Computed properties of At2BrCl5 (Cm)

This crystal was modelled from AtCl3 (Cmc21; itself a constructed crystal) by replacing 16.7% of the Cl by Br in an ordered pattern.

Method
Structure relaxed by rVV10 in our DFT code. Relaxed separately: the hybrid HSE06+D3(BJ) (our DFT code).

Computing times, on virtual CPUs of a shared AMD EPYC server
Method | k-points | One run
rVV10 (our DFT code) | 5×5×3 | 70 s on 1 CPU
r2SCAN+D3(BJ) (our DFT code) | 5×5×3 | 47 s on 1 CPU
SCAN+rVV10 (VASP) | 5×5×3 | not given
RS-DDH (VASP) | 3×3×2 | not given
HSE06+D3(BJ) (our DFT code) | 3×3×2 | 69 s on 2 CPUs
One run is the wall time to compute the 8-atom cell from scratch, at fixed geometry with those k-points, plus any analysis of its bands, orbitals and charges, which differs between methods. One run of RS-DDH (VASP) leaves out the run for its permittivity. Semilocal runs correct the energies, forces and stresses of HSE06+D3(BJ) (our DFT code) for a coarse k-mesh, and a single run's time leaves them out.

The formation energy's elemental references include the Br2 molecule. Spin-orbit coupling splits the 6p bands of At by 2 eV or more, so the gaps, masses and densities of states of a method without it are rough. HSE06+D3(BJ) (our DFT code): In tests on layered crystals, this functional made a layer's own lattice about 1% too small, and put the layers about 3% too close. The HSE06+D3(BJ) k-mesh is coarse, which can put its gap about 0.05 eV off. The geometry comes from the rVV10 functional, which tends to make lattice constants too large, by up to about 3%.

Properties
Band gap (eV): rVV10 gives 1.00, HSE06+D3(BJ) gives 2.32
Formation energy (eV/atom): rVV10 gives −0.532, HSE06+D3(BJ) gives −0.485
Volume per atom (Å³): rVV10 gives 31.75, HSE06+D3(BJ) gives 31.66
Bulk modulus (GPa): rVV10 gives 15, HSE06+D3(BJ) gives 12

In rVV10 the gap is indirect; the valence edge is mainly At p and Cl p; the conduction edge is mainly At p and Cl p.

Stability
At 0 K, rVV10 finds no imaginary vibration at the zone centre. Its rVV10 energy of mixing from AtCl3 and AtBr3 in the Cmc21 structure is +7 meV/atom.

Structure
{"space_group": "Cm (No. 8)", "abc_angstrom": [9.507, 6.577, 8.126], "angles": [90, 91.04, 90], "sites": [["Br", "2a", 0.8917, 0, 0.158], ["Cl", "2a", 0.1014, 0, 0.6666], ["Cl", "2a", 0.7385, 0, 0.7995], ["Cl", "2a", 0.2592, 0, 0.2996], ["Cl", "2a", 0.5871, 0, 0.3932], ["Cl", "2a", 0.4175, 0, 0.8956], ["At", "2a", 0.8351, 0, 0.5115], ["At", "2a", 0.1695, 0, 0.0058]]}